Relaxed point defects in Cs2GaAlSe3S (C2/c)

Each is one defect in a periodic cell, named by the atoms that it adds and removes. Nearby atoms may have rearranged, and its site needn't be the most stable one. Unless it was free, the lattice is the bulk crystal's, which may come from another functional.

Se in place of one Al atom (Al7Cs16Ga8S8Se25, charge +1), loosely relaxed in r2SCAN:
64
Lattice="0 -10.9697 0 -10.9712 0 0.001 2.7374 0 -16.579" pbc="T T T"
Se -3.439 -8.923 -15.193
Se 2.058 -3.454 -15.196
S -0.673 -6.172 -15.033
S -6.165 -0.685 -15.029
Cs 1.996 -8.942 -14.861
Cs -6.168 -6.185 -14.941
Cs -3.446 -3.411 -14.912
Cs -0.674 -0.694 -14.895
Al -4.815 -10.313 -13.739
Ga -2.04 -7.539 -13.706
Al 0.677 -4.836 -13.74
Ga -7.52 -2.068 -13.705
Se -6.264 -8.925 -12.461
Se -0.773 -3.45 -12.462
Se -0.598 -8.943 -12.407
Se -8.908 -6.257 -12.434
Se -3.449 -6.069 -12.445
Se -6.072 -3.469 -12.414
Se -3.43 -0.767 -12.433
Se 2.046 -0.603 -12.433
Ga -4.83 -7.531 -11.15
Al -2.049 -10.319 -11.124
Al -7.528 -4.836 -11.124
Ga 0.661 -2.066 -11.145
Cs -0.694 -6.18 -9.986
Cs -6.182 -0.694 -9.986
Cs -8.884 -8.902 -9.94
Cs -3.394 -3.422 -9.939
S -6.19 -6.167 -9.812
S -0.703 -0.687 -9.821
Se -3.427 -8.921 -9.678
Se -8.904 -3.451 -9.668
Se 0.743 -7.463 -6.877
Se -4.801 -2.027 -6.93
S -7.502 -10.206 -6.762
Cs -4.821 -7.508 -6.754
S -1.958 -4.76 -6.755
Cs 0.667 -2.019 -6.765
Cs -2.075 -10.3 -6.689
Cs -7.501 -4.752 -6.642
Ga -8.949 -8.959 -5.453
Al -0.741 -6.185 -5.468
Ga -3.392 -3.418 -5.464
Al -6.182 -0.629 -5.484
Se 0.667 -10.425 -4.18
Se -4.813 -10.167 -4.172
Se -2.208 -7.534 -4.213
Se -4.769 -4.884 -4.174
Se -7.63 -2.005 -4.201
Se 0.635 -4.715 -4.087
Se -1.949 -2.04 -4.146
Se -7.47 -7.57 -4.046
Ga -0.84 -9.031 -2.939
Ga -6.082 -3.316 -2.928
Al -3.423 -0.649 -2.866
Se -8.921 -6.153 -2.679
Cs -7.531 -10.354 -1.588
Cs -2.151 -4.758 -1.593
S -2.121 -10.331 -1.537
Cs -4.701 -7.567 -1.546
S -7.346 -4.588 -1.499
Cs -10.29 -1.987 -1.543
Se -10.524 -7.754 -1.359
Se -4.755 -1.987 -1.396

Cs in place of one S atom (Al8Cs17Ga8S7Se24, charge +1), loosely relaxed in r2SCAN:
64
Lattice="0 -10.9697 0 -10.9712 0 0.001 2.7374 0 -16.579" pbc="T T T"
Se -3.408 -8.859 -15.211
Se 2.033 -3.364 -15.183
S -0.679 -6.083 -15.015
Cs -3.444 -3.373 -15.015
S -6.141 -0.629 -15.041
Cs -0.652 -0.633 -14.993
Cs 2.009 -8.839 -14.933
Cs -6.187 -6.127 -14.92
Al -4.777 -10.246 -13.788
Ga -2.039 -7.47 -13.709
Al 0.661 -4.741 -13.722
Ga -7.522 -1.988 -13.726
Se -6.242 -8.853 -12.51
Se -3.455 -5.997 -12.456
Se -6.06 -3.419 -12.46
Se -3.339 -0.707 -12.516
Se -0.582 -8.876 -12.42
Se -8.918 -6.153 -12.41
Se -0.784 -3.356 -12.431
Se -8.915 -0.503 -12.442
Ga -4.824 -7.468 -11.166
Ga 0.669 -1.962 -11.157
Al -2.02 -10.254 -11.135
Al -7.501 -4.759 -11.123
Cs -5.99 -0.593 -10.356
Cs -8.882 -8.714 -9.958
Cs -0.768 -6.106 -10.017
Cs -3.457 -3.416 -9.856
S -6.173 -6.105 -9.817
S -0.678 -0.606 -9.8
Se -3.455 -8.901 -9.696
Se -8.851 -3.317 -9.674
Cs -7.86 -0.752 -7.237
Se 0.546 -7.278 -7.017
Cs 0.021 -2.533 -6.787
S -2.249 -4.915 -6.667
Cs -1.917 -10.137 -6.633
Cs -4.839 -7.502 -6.638
Cs -7.624 -4.929 -6.609
Se -4.78 -2.063 -6.491
Ga -8.639 -8.75 -5.84
Al -0.753 -6.162 -5.422
Ga -3.37 -3.557 -5.222
Se -10.149 -10.31 -4.339
Al -5.594 -1.269 -4.328
Se -4.728 -10.088 -4.131
Se -2.143 -7.554 -4.096
Se -7.45 -7.41 -4.054
Se 0.607 -4.724 -4.072
Se -7.771 -2.133 -4.131
Se -4.789 -5.052 -4.01
Se -1.893 -2.081 -4.012
Ga -0.558 -8.956 -2.952
Ga -6.42 -3.745 -2.899
Al -3.199 -0.486 -2.858
Al -8.965 -6.176 -2.792
Se -5.007 -1.862 -1.847
Cs -7.691 -10.103 -1.712
Cs -2.016 -4.854 -1.577
Cs -10.257 -1.962 -1.573
S -1.913 -10.278 -1.487
Cs -4.704 -7.58 -1.533
S -7.695 -4.81 -1.391
Se -10.309 -7.557 -1.35

Cs in place of one S atom (Al8Cs17Ga8S7Se24, charge +3), loosely relaxed in r2SCAN:
64
Lattice="0 -10.9697 0 -10.9712 0 0.001 2.7374 0 -16.579" pbc="T T T"
Se -3.42 -8.889 -15.224
Se 2.027 -3.398 -15.206
S -6.128 -0.661 -15.08
S -0.688 -6.098 -15.037
Cs -3.414 -3.395 -14.99
Cs -0.673 -0.671 -14.964
Cs 2.003 -8.831 -14.918
Cs -6.176 -6.152 -14.905
Al -4.781 -10.284 -13.795
Ga -7.509 -2.022 -13.768
Ga -2.055 -7.487 -13.737
Al 0.653 -4.757 -13.738
Se -6.245 -8.885 -12.534
Se -0.609 -8.895 -12.453
Se -3.455 -6.026 -12.458
Se -6.052 -3.441 -12.494
Se -3.371 -0.742 -12.505
Se 2.057 -0.535 -12.513
Se -8.918 -6.153 -12.424
Se -0.766 -3.374 -12.421
Al -2.032 -10.285 -11.159
Ga -4.832 -7.506 -11.191
Ga 0.696 -1.967 -11.167
Al -7.497 -4.757 -11.142
Cs -6.084 -0.681 -10.312
Cs -8.906 -8.801 -10.186
Cs -0.75 -6.134 -10.074
Cs -3.444 -3.383 -9.94
S -6.193 -6.143 -9.84
S -0.652 -0.594 -9.822
Se -3.467 -8.937 -9.712
Se -8.799 -3.281 -9.676
Se 0.533 -7.455 -7.003
Cs -7.554 -10.819 -6.892
Cs 0.267 -2.405 -6.868
Cs -4.64 -7.333 -6.842
Cs -2.103 -10.334 -6.741
S -2.126 -4.86 -6.746
Cs -7.55 -4.837 -6.74
Se -4.836 -2.139 -6.497
Al -0.8 -6.124 -5.428
Ga -3.344 -3.576 -5.271
Ga -9.462 -8.401 -5.112
Se 0.67 -10.398 -4.283
Al -5.597 -1.338 -4.312
Se -4.768 -10.111 -4.201
Se -2.173 -7.574 -4.156
Se -7.505 -7.544 -4.232
Se -7.806 -2.167 -4.171
Se 0.652 -4.774 -4.131
Se -1.864 -2.114 -4.055
Se -4.757 -5.108 -4.05
Ga -6.407 -3.793 -2.982
Al -3.209 -0.52 -2.938
Ga -0.732 -8.938 -2.839
Al -8.955 -6.189 -2.809
Se -4.992 -1.918 -1.927
Cs -7.643 -10.207 -1.587
Cs -2.037 -4.85 -1.557
S -1.976 -10.313 -1.491
Cs -4.683 -7.607 -1.485
S -7.607 -4.956 -1.474
Cs -10.225 -2.051 -1.498
Se -10.282 -7.61 -1.405

Cs in place of one S atom (Al8Cs17Ga8S7Se24, charge -1), relaxed in r2SCAN:
64
Lattice="0 -10.9697 0 -10.9712 0 0.001 2.7374 0 -16.579" pbc="T T T"
Se -3.379 -8.872 -15.206
Se 2.059 -3.297 -15.189
Cs 2.032 -8.914 -14.959
Cs -6.158 -6.114 -14.975
S -0.638 -6.118 -15.033
Cs -3.49 -3.378 -14.994
S -6.17 -0.589 -15.024
Cs -0.649 -0.643 -14.958
Al -4.773 -10.244 -13.775
Al 0.683 -4.721 -13.783
Ga -2.003 -7.485 -13.714
Ga -7.513 -1.945 -13.685
Se -6.207 -8.851 -12.481
Se -8.863 -6.099 -12.485
Se -3.41 -5.994 -12.471
Se -0.777 -3.392 -12.466
Se -3.395 -0.701 -12.465
Se -0.56 -8.879 -12.385
Se -6.051 -3.348 -12.398
Se -8.888 -0.501 -12.315
Ga -4.772 -7.453 -11.162
Al -2.046 -10.25 -11.126
Al -7.489 -4.721 -11.115
Ga 0.644 -2.015 -11.145
Cs -8.708 -8.428 -10.097
Cs -5.961 -0.604 -9.966
Cs -0.756 -6.14 -9.928
Cs -3.39 -3.471 -9.872
S -6.126 -6.065 -9.837
S -0.793 -0.702 -9.828
Se -3.412 -8.855 -9.667
Se -8.912 -3.387 -9.644
Cs -9.076 -0.135 -7.777
Se 0.667 -7.452 -7.011
Se -4.685 -2.17 -6.92
S -2.195 -5.096 -6.712
Cs -2.071 -10.339 -6.514
Cs -4.859 -7.62 -6.484
Cs -7.495 -4.857 -6.486
Cs 0.113 -2.779 -6.54
Al -6.166 -0.534 -5.739
Ga -8.367 -8.878 -5.603
Al -0.714 -6.337 -5.475
Ga -3.464 -3.561 -5.409
Se -10.132 -10.37 -4.279
Se -7.584 -2.012 -4.311
Se -4.782 -10.281 -4.107
Se -2.113 -7.651 -4.092
Se 0.608 -4.899 -4.055
Se -4.836 -4.927 -4.005
Se -2.034 -2.142 -4.036
Se -7.351 -7.443 -3.852
Ga -0.59 -9.07 -2.898
Ga -6.293 -3.397 -2.853
Al -3.428 -0.692 -2.775
Al -8.902 -6.177 -2.679
Cs -7.545 -10.312 -1.75
Cs -10.238 -2.03 -1.783
Cs -4.636 -7.643 -1.615
Cs -2.066 -4.835 -1.638
S -1.975 -10.399 -1.496
S -7.706 -4.674 -1.413
Se -10.286 -7.64 -1.307
Se -4.867 -2.025 -1.338

Cs in place of one S atom (Al8Cs17Ga8S7Se24, charge +2, atomic moments summing to 0.5 μB), loosely relaxed in r2SCAN:
64
Lattice="0 -10.9697 0 -10.9712 0 0.001 2.7374 0 -16.579" pbc="T T T"
Se -3.442 -8.909 -15.229
Se 2.018 -3.412 -15.223
S -0.706 -6.122 -15.062
S -6.144 -0.675 -15.091
Cs -3.443 -3.41 -15.019
Cs -0.7 -0.685 -14.979
Cs 1.993 -8.863 -14.942
Cs -6.18 -6.167 -14.924
Al -4.808 -10.302 -13.796
Ga -2.074 -7.5 -13.752
Al 0.639 -4.782 -13.768
Ga -7.523 -2.036 -13.777
Se -6.26 -8.907 -12.521
Se -0.632 -8.913 -12.467
Se 2.04 -6.186 -12.463
Se -3.468 -6.036 -12.468
Se -6.07 -3.45 -12.49
Se -0.795 -3.399 -12.469
Se -3.41 -0.761 -12.497
Se 2.033 -0.565 -12.515
Al -2.053 -10.305 -11.168
Ga -4.836 -7.521 -11.194
Al -7.521 -4.79 -11.163
Ga 0.659 -2.007 -11.188
Cs -8.943 -8.826 -10.179
Cs -6.145 -0.709 -10.215
Cs -0.747 -6.126 -10.063
S -6.209 -6.165 -9.856
Cs -3.435 -3.391 -9.92
S -0.682 -0.631 -9.843
Se -3.476 -8.955 -9.715
Se -8.854 -3.345 -9.713
Se 0.591 -7.484 -7.077
Cs -4.566 -7.289 -6.828
Cs 0.374 -2.344 -6.809
Cs -2.04 -10.306 -6.721
Cs -7.559 -4.857 -6.731
S -2.047 -4.852 -6.742
Cs -7.522 -10.347 -6.613
Se -4.812 -2.134 -6.539
Al -0.693 -6.182 -5.449
Ga -3.308 -3.571 -5.308
Ga -9.693 -8.146 -4.842
Al -5.551 -1.362 -4.351
Se 0.677 -10.405 -4.238
Se -4.713 -10.135 -4.2
Se -7.43 -7.556 -4.23
Se -2.166 -7.565 -4.159
Se -7.767 -2.154 -4.205
Se -4.737 -5.079 -4.069
Se -10.282 -4.729 -4.144
Se -1.859 -2.107 -4.058
Ga -6.408 -3.795 -2.984
Al -8.941 -6.236 -2.868
Al -3.191 -0.535 -2.898
Ga -0.712 -8.954 -2.839
Se -4.977 -1.938 -1.916
Cs -7.647 -10.207 -1.63
Cs -1.993 -4.896 -1.606
Cs -4.719 -7.601 -1.537
S -7.625 -4.946 -1.488
Cs -10.221 -2.057 -1.538
S -2.011 -10.297 -1.447
Se -10.271 -7.605 -1.371

Cs in place of one Se atom (Al8Cs17Ga8S8Se23, charge +1), relaxed in r2SCAN:
64
Lattice="0 -10.9697 0 -10.9712 0 0.001 2.7374 0 -16.579" pbc="T T T"
Cs 1.331 -8.53 -15.561
Se -3.244 -8.89 -15.165
Se 2.141 -3.213 -15.214
Cs -6.095 -6.094 -15.05
S -0.757 -5.932 -15.137
Cs -3.465 -3.364 -14.938
Cs -0.606 -0.729 -14.886
S -6.159 -0.282 -14.643
Al 0.639 -4.599 -13.891
Ga -1.911 -7.428 -13.709
Ga -7.422 -1.981 -13.573
Al -4.496 -10.075 -13.463
Se 1.974 -6.071 -12.68
Cs -7.651 -8.917 -12.618
Se -0.466 -8.959 -12.42
Se -3.397 -6.12 -12.426
Se -6.006 -3.504 -12.374
Se -0.817 -3.456 -12.432
Se -3.293 -0.808 -12.367
Se 2.004 -0.779 -12.207
Ga -4.574 -8.061 -11.561
Al -7.464 -5.018 -11.209
Al -1.873 -10.413 -11.057
Ga 0.673 -2.3 -10.98
S -6.301 -6.736 -10.241
Cs -0.642 -6.219 -9.987
Cs -3.38 -3.545 -9.854
Cs -6.072 -0.687 -9.88
Se -3.233 -9.006 -9.672
S -0.666 -0.864 -9.701
Se -8.831 -3.71 -9.631
Cs -9.266 -9.283 -9.406
Se -4.834 -2.067 -6.896
Cs -4.847 -7.555 -6.786
Se 0.667 -7.481 -6.825
S -2.06 -4.815 -6.753
S -7.53 -10.292 -6.726
Cs -2.067 -10.314 -6.562
Cs 0.643 -2.144 -6.633
Cs -7.529 -4.834 -6.548
Ga -8.889 -8.906 -5.392
Al -0.738 -6.115 -5.405
Ga -3.421 -3.45 -5.433
Al -6.197 -0.669 -5.433
Se -10.271 -10.397 -4.148
Se -4.832 -10.2 -4.141
Se -7.442 -7.518 -4.108
Se -2.19 -7.5 -4.136
Se -4.806 -4.904 -4.139
Se 0.659 -4.701 -4.103
Se -7.65 -2.026 -4.139
Se -1.993 -2.048 -4.131
Ga -0.715 -8.924 -2.911
Ga -6.194 -3.425 -2.858
Al -3.457 -0.674 -2.86
Al -8.898 -6.125 -2.838
Cs -4.826 -7.477 -1.676
Cs -2.083 -4.717 -1.669
Cs -10.257 -1.985 -1.662
Cs -7.549 -10.276 -1.578
S -2.071 -10.328 -1.607
S -7.564 -4.788 -1.529
Se -10.262 -7.546 -1.413
Se -4.813 -2.035 -1.372

Cs in place of one Se atom (Al8Cs17Ga8S8Se23, charge +3), relaxed in r2SCAN:
64
Lattice="0 -10.9697 0 -10.9712 0 0.001 2.7374 0 -16.579" pbc="T T T"
Se -3.483 -8.912 -15.19
Se 2.149 -3.58 -15.223
S -0.594 -6.265 -15.072
S -6.196 -0.665 -15.048
Cs -3.486 -3.411 -14.863
Cs -0.692 -0.695 -14.829
Cs 2.013 -9.013 -14.652
Cs -6.053 -6.173 -14.603
Al -4.832 -10.327 -13.725
Ga -2.023 -7.567 -13.715
Al 0.701 -4.889 -13.748
Ga -7.508 -2.094 -13.717
Se -0.764 -3.488 -12.514
Se 2.043 -0.65 -12.451
Se -0.612 -8.976 -12.405
Se -6.25 -8.949 -12.409
Se -8.9 -6.284 -12.403
Se -3.385 -6.089 -12.414
Se -6.075 -3.461 -12.38
Se -3.438 -0.778 -12.44
Ga 0.64 -2.097 -11.169
Al -2.057 -10.35 -11.113
Ga -4.793 -7.545 -11.125
Al -7.527 -4.848 -11.099
Cs -0.694 -6.183 -9.977
Cs -6.206 -0.693 -9.983
Cs -8.907 -8.956 -9.916
Cs -3.36 -3.433 -9.944
S -6.161 -6.176 -9.807
S -0.705 -0.73 -9.829
Se -3.416 -8.938 -9.666
Se -8.948 -3.468 -9.684
Cs -2.098 -10.417 -6.858
Se 0.649 -7.503 -6.876
Cs -7.392 -4.728 -6.905
Se -4.822 -2.015 -6.927
S -7.571 -10.232 -6.728
Cs -4.813 -7.542 -6.706
S -2.052 -4.793 -6.709
Cs 0.656 -2.068 -6.719
Ga -8.934 -8.866 -5.476
Al -0.695 -6.114 -5.472
Ga -3.446 -3.398 -5.455
Al -6.198 -0.623 -5.487
Se -4.817 -10.169 -4.16
Se -7.659 -2.001 -4.185
Se -4.851 -4.854 -4.137
Se -2.008 -2.017 -4.107
Se -10.2 -10.355 -4.014
Se -7.502 -7.599 -3.962
Se -2.148 -7.376 -3.996
Se 0.605 -4.692 -4.011
Ga -1.226 -9.406 -3.376
Al -8.309 -5.53 -3.387
Ga -6.124 -3.27 -2.874
Al -3.521 -0.685 -2.857
S -2.153 -10.316 -1.571
S -7.486 -4.674 -1.55
Cs -7.428 -10.436 -1.544
Cs -4.803 -7.536 -1.515
Cs -2.449 -4.477 -1.497
Cs -10.282 -2.014 -1.515
Cs -10.562 -7.153 -1.25
Se -4.864 -1.94 -1.322

Cs in place of one Se atom (Al8Cs17Ga8S8Se23, charge -1), relaxed in r2SCAN:
64
Lattice="0 -10.9697 0 -10.9712 0 0.001 2.7374 0 -16.579" pbc="T T T"
Se -3.227 -8.917 -15.333
Cs 1.384 -8.599 -15.213
Se 1.992 -3.496 -15.167
S -6.027 -1.068 -15.213
Cs -6.287 -5.758 -15.086
Cs -0.377 -0.821 -14.992
S -0.748 -6.085 -14.911
Cs -3.288 -3.76 -14.888
Al -3.735 -0.394 -14.689
Ga -7.498 -2.069 -13.771
Al 0.679 -4.837 -13.66
Cs -6.308 -9.121 -13.564
Ga -2.211 -7.534 -13.631
Se -8.826 -0.492 -12.462
Se -0.651 -8.922 -12.393
Se -3.829 -6.351 -12.368
Se -8.814 -6.245 -12.369
Se -6.128 -3.428 -12.361
Se -0.712 -3.376 -12.397
Se -3.729 -0.453 -12.195
Ga 0.698 -1.922 -11.102
Al -2.086 -10.219 -10.992
Al -7.495 -4.771 -10.962
Ga -5.249 -7.912 -10.684
Cs -0.813 -6.159 -10.004
Cs -3.454 -3.423 -10.009
Cs -8.964 -8.857 -9.848
Cs -6.247 -0.654 -9.823
S -0.652 -0.613 -9.773
Se -8.961 -3.351 -9.64
S -6.208 -5.863 -9.501
Se -3.154 -8.843 -9.358
Se 0.685 -7.498 -6.87
Se -4.779 -2.012 -6.888
S -2.017 -4.771 -6.752
S -7.534 -10.263 -6.744
Cs -4.843 -7.494 -6.664
Cs 0.623 -2.049 -6.661
Cs -7.584 -4.745 -6.566
Cs -1.991 -10.308 -6.517
Al -6.176 -0.63 -5.454
Ga -8.884 -8.892 -5.416
Al -0.703 -6.116 -5.44
Ga -3.391 -3.415 -5.437
Se -4.793 -4.891 -4.179
Se -7.629 -2.003 -4.164
Se -10.239 -10.372 -4.108
Se -4.795 -10.196 -4.129
Se -7.453 -7.509 -4.097
Se -2.135 -7.487 -4.125
Se 0.658 -4.72 -4.084
Se -1.947 -2.047 -4.107
Ga -0.686 -8.909 -2.863
Ga -6.166 -3.409 -2.888
Al -8.894 -6.135 -2.81
Al -3.419 -0.674 -2.841
Cs -4.788 -7.473 -1.671
Cs -7.5 -10.333 -1.639
S -2.056 -10.293 -1.569
S -7.531 -4.786 -1.562
Cs -2.121 -4.762 -1.648
Cs -10.251 -2.062 -1.614
Se -4.779 -2.063 -1.404
Se -10.268 -7.537 -1.344

Cs in place of one Se atom (Al8Cs17Ga8S8Se23, charge +2, atomic moments summing to 0.5 μB), relaxed in r2SCAN:
64
Lattice="0 -10.9697 0 -10.9712 0 0.001 2.7374 0 -16.579" pbc="T T T"
Se -3.484 -8.898 -15.189
Se 2.103 -3.521 -15.198
S -0.634 -6.219 -15.042
S -6.197 -0.661 -15.032
Cs -3.472 -3.406 -14.871
Cs -0.686 -0.69 -14.851
Cs 1.961 -8.971 -14.701
Cs -6.119 -6.138 -14.711
Al -4.838 -10.308 -13.726
Ga -2.046 -7.542 -13.705
Al 0.68 -4.857 -13.733
Ga -7.527 -2.077 -13.706
Se -0.786 -3.471 -12.481
Se -6.281 -8.932 -12.431
Se -0.621 -8.95 -12.4
Se -8.914 -6.261 -12.4
Se -3.428 -6.065 -12.425
Se -6.084 -3.454 -12.386
Se -3.449 -0.768 -12.441
Se 2.039 -0.619 -12.433
Ga 0.64 -2.083 -11.161
Al -2.071 -10.328 -11.123
Ga -4.829 -7.53 -11.145
Al -7.539 -4.829 -11.096
Cs -0.717 -6.169 -9.951
Cs -6.212 -0.677 -9.971
Cs -8.904 -8.937 -9.892
Cs -3.378 -3.428 -9.925
S -6.178 -6.167 -9.81
S -0.717 -0.71 -9.843
Se -3.446 -8.919 -9.684
Se -8.947 -3.444 -9.669
Cs -2.191 -10.525 -6.912
Se 0.656 -7.499 -6.852
Cs -7.424 -4.779 -6.888
Se -4.859 -2.05 -6.9
S -7.537 -10.216 -6.737
S -2.018 -4.752 -6.738
Cs -4.721 -7.52 -6.612
Cs 0.71 -1.988 -6.625
Al -6.224 -0.631 -5.466
Ga -8.922 -8.879 -5.433
Al -0.708 -6.102 -5.444
Ga -3.437 -3.424 -5.443
Se -4.843 -10.212 -4.125
Se -4.855 -4.858 -4.118
Se -7.638 -2.036 -4.139
Se -2.019 -2.036 -4.107
Se -7.446 -7.534 -4
Se 0.648 -4.669 -4.023
Se -10.134 -10.28 -3.93
Se -2.093 -7.298 -3.936
Ga -1.503 -9.644 -3.69
Al -8.258 -5.467 -3.372
Ga -6.086 -3.276 -2.821
Al -3.454 -0.652 -2.797
Cs -10.437 -7.617 -1.575
Cs -7.356 -10.496 -1.534
S -2.128 -10.294 -1.514
Cs -4.743 -7.559 -1.545
S -7.466 -4.655 -1.496
Cs -2.34 -4.547 -1.524
Cs -10.326 -1.977 -1.546
Se -4.791 -1.98 -1.29

Ga in place of one S atom (Al8Cs16Ga9S7Se24, charge +1), loosely relaxed in r2SCAN:
64
Lattice="0 -10.9697 0 -10.9712 0 0.001 2.7374 0 -16.579" pbc="T T T"
Se -3.443 -8.942 -15.218
Se 2.061 -3.438 -15.204
S -0.692 -6.169 -15.033
S -6.162 -0.694 -15.046
Cs 2.007 -8.911 -14.943
Cs -6.177 -6.181 -14.915
Cs -3.473 -3.433 -14.94
Cs -0.677 -0.69 -14.913
Al -4.82 -10.317 -13.763
Al 0.671 -4.821 -13.762
Ga -2.064 -7.555 -13.731
Ga -7.526 -2.053 -13.718
Se -6.282 -8.954 -12.466
Se -3.466 -6.088 -12.46
Se -0.777 -3.428 -12.489
Se -0.615 -8.944 -12.421
Se 2.049 -6.244 -12.444
Se -6.085 -3.461 -12.418
Se -3.434 -0.768 -12.449
Se -8.914 -0.573 -12.437
Ga -4.844 -7.558 -11.167
Ga 0.661 -2.044 -11.171
Al -2.062 -10.319 -11.13
Al -7.542 -4.827 -11.129
Cs -0.74 -6.148 -10.084
Cs -8.924 -8.876 -10.004
Cs -3.374 -3.45 -10.034
Cs -6.157 -0.726 -10.037
S -6.211 -6.192 -9.833
S -0.696 -0.675 -9.833
Se -3.461 -8.945 -9.674
Se -8.909 -3.416 -9.675
Se 0.499 -7.357 -7.001
Se -4.624 -2.231 -6.989
Cs -2.039 -10.275 -6.666
Cs -4.663 -7.342 -6.711
Cs -7.554 -4.818 -6.668
S -2.057 -4.816 -6.725
Cs 0.448 -2.233 -6.699
Ga -7.523 -10.312 -6.266
Ga -9.153 -8.674 -5.544
Al -5.862 -0.989 -5.451
Al -0.756 -6.1 -5.389
Ga -3.351 -3.505 -5.353
Se -7.595 -2.079 -4.255
Se -4.76 -10.252 -4.227
Se 0.642 -10.343 -4.237
Se -7.506 -7.488 -4.21
Se -2.176 -7.515 -4.114
Se -4.803 -4.918 -4.08
Se 0.663 -4.713 -4.09
Se -1.967 -2.053 -4.052
Ga -0.723 -8.926 -2.84
Al -8.916 -6.152 -2.812
Ga -6.21 -3.459 -2.81
Al -3.414 -0.661 -2.787
Cs -7.578 -10.268 -1.699
Cs -4.793 -7.556 -1.601
Cs -2.081 -4.815 -1.576
Cs -10.236 -2.033 -1.606
S -2.08 -10.287 -1.512
S -7.576 -4.817 -1.512
Se -10.259 -7.579 -1.373
Se -4.872 -1.993 -1.369

Ga in place of one S atom (Al8Cs16Ga9S7Se24, charge +3), relaxed in r2SCAN:
64
Lattice="0 -10.9697 0 -10.9712 0 0.001 2.7374 0 -16.579" pbc="T T T"
Se -3.429 -8.933 -15.201
Se 2.059 -3.443 -15.227
S -0.686 -6.172 -15.07
S -6.166 -0.692 -15.064
Cs 2.01 -8.906 -14.892
Cs -6.171 -6.181 -14.862
Cs -3.465 -3.434 -14.889
Cs -0.676 -0.685 -14.864
Al -4.821 -10.322 -13.768
Al 0.673 -4.828 -13.791
Ga -2.037 -7.541 -13.736
Ga -7.532 -2.062 -13.74
Se -6.274 -8.946 -12.49
Se 2.051 -6.243 -12.474
Se -3.461 -6.087 -12.483
Se -0.767 -3.436 -12.514
Se -3.43 -0.766 -12.469
Se 2.05 -0.587 -12.469
Se -0.603 -8.95 -12.443
Se -6.091 -3.466 -12.45
Al -2.054 -10.322 -11.161
Ga -4.842 -7.548 -11.196
Al -7.537 -4.836 -11.163
Ga 0.655 -2.045 -11.197
Cs -0.728 -6.157 -10.165
Cs -8.899 -8.898 -10.1
Cs -3.38 -3.448 -10.138
Cs -6.174 -0.711 -10.126
S -6.21 -6.191 -9.854
S -0.698 -0.676 -9.853
Se -3.455 -8.944 -9.718
Se -8.91 -3.428 -9.722
Se 0.518 -7.356 -7.055
Se -4.626 -2.216 -7.057
Cs -4.715 -7.39 -6.873
Cs 0.439 -2.227 -6.895
Cs -2.041 -10.291 -6.831
Cs -7.53 -4.821 -6.838
S -2.07 -4.821 -6.791
Al -0.787 -6.061 -5.434
Ga -3.318 -3.529 -5.405
Ga -7.7 -10.464 -5.246
Ga -9.439 -8.334 -5.242
Al -5.572 -1.255 -5.225
Se -4.815 -10.257 -4.252
Se 0.687 -10.325 -4.28
Se -7.58 -2.056 -4.32
Se -7.505 -7.517 -4.212
Se -2.166 -7.545 -4.184
Se -4.827 -4.91 -4.15
Se 0.685 -4.706 -4.155
Se -1.968 -2.026 -4.123
Ga -0.758 -8.859 -2.787
Al -8.933 -6.099 -2.8
Ga -6.142 -3.492 -2.766
Al -3.383 -0.668 -2.793
S -2.06 -10.285 -1.543
Cs -4.767 -7.541 -1.482
S -7.573 -4.784 -1.535
Cs -2.089 -4.811 -1.534
Cs -10.254 -2.05 -1.503
Cs -7.589 -10.29 -1.395
Se -10.237 -7.569 -1.384
Se -4.867 -1.967 -1.389

Ga in place of one S atom (Al8Cs16Ga9S7Se24, charge -1), relaxed in r2SCAN:
64
Lattice="0 -10.9697 0 -10.9712 0 0.001 2.7374 0 -16.579" pbc="T T T"
Se -3.454 -8.926 -15.216
Se 2.044 -3.44 -15.21
S -6.179 -0.694 -15.053
Cs 2.016 -8.924 -14.974
S -0.703 -6.172 -15.047
Cs -3.474 -3.433 -14.972
Cs -6.162 -6.18 -14.944
Cs -0.676 -0.687 -14.943
Al -4.831 -10.319 -13.77
Al 0.657 -4.831 -13.768
Ga -2.07 -7.541 -13.726
Ga -7.533 -2.067 -13.723
Se -6.276 -8.941 -12.474
Se 2.047 -6.261 -12.479
Se -0.787 -3.446 -12.485
Se -3.434 -0.774 -12.479
Se 2.027 -0.601 -12.457
Se -0.636 -8.951 -12.427
Se -3.465 -6.083 -12.433
Se -6.093 -3.493 -12.435
Al -2.079 -10.335 -11.13
Ga -4.846 -7.561 -11.142
Al -7.554 -4.858 -11.134
Ga 0.649 -2.064 -11.149
Cs -8.991 -8.884 -9.976
Cs -6.176 -0.779 -10.026
Cs -0.722 -6.167 -9.948
Cs -3.397 -3.436 -9.897
S -6.211 -6.19 -9.824
S -0.745 -0.711 -9.841
Se -3.459 -8.954 -9.661
Se -8.933 -3.476 -9.689
Ga -7.888 -10.689 -7.068
Se 0.624 -7.379 -6.916
Se -4.671 -2.097 -6.901
S -2.064 -4.824 -6.729
Cs 0.474 -2.225 -6.657
Cs -1.946 -10.223 -6.584
Cs -4.818 -7.53 -6.553
Cs -7.528 -4.748 -6.57
Ga -8.789 -8.899 -5.596
Al -6.089 -0.652 -5.529
Al -0.698 -6.112 -5.424
Ga -3.379 -3.442 -5.393
Se -10.243 -10.341 -4.161
Se -7.593 -2.004 -4.183
Se -4.737 -10.21 -4.12
Se -7.467 -7.455 -4.079
Se -2.127 -7.505 -4.109
Se -4.786 -4.878 -4.073
Se 0.664 -4.695 -4.067
Se -1.956 -2.054 -4.04
Ga -0.666 -8.937 -2.851
Al -8.894 -6.116 -2.785
Ga -6.215 -3.405 -2.831
Al -3.39 -0.641 -2.783
Cs -7.553 -10.242 -1.764
Cs -10.222 -2.012 -1.655
Cs -4.769 -7.535 -1.639
Cs -2.074 -4.797 -1.639
S -2.04 -10.283 -1.478
S -7.582 -4.752 -1.466
Se -10.269 -7.531 -1.344
Se -4.813 -2.011 -1.347
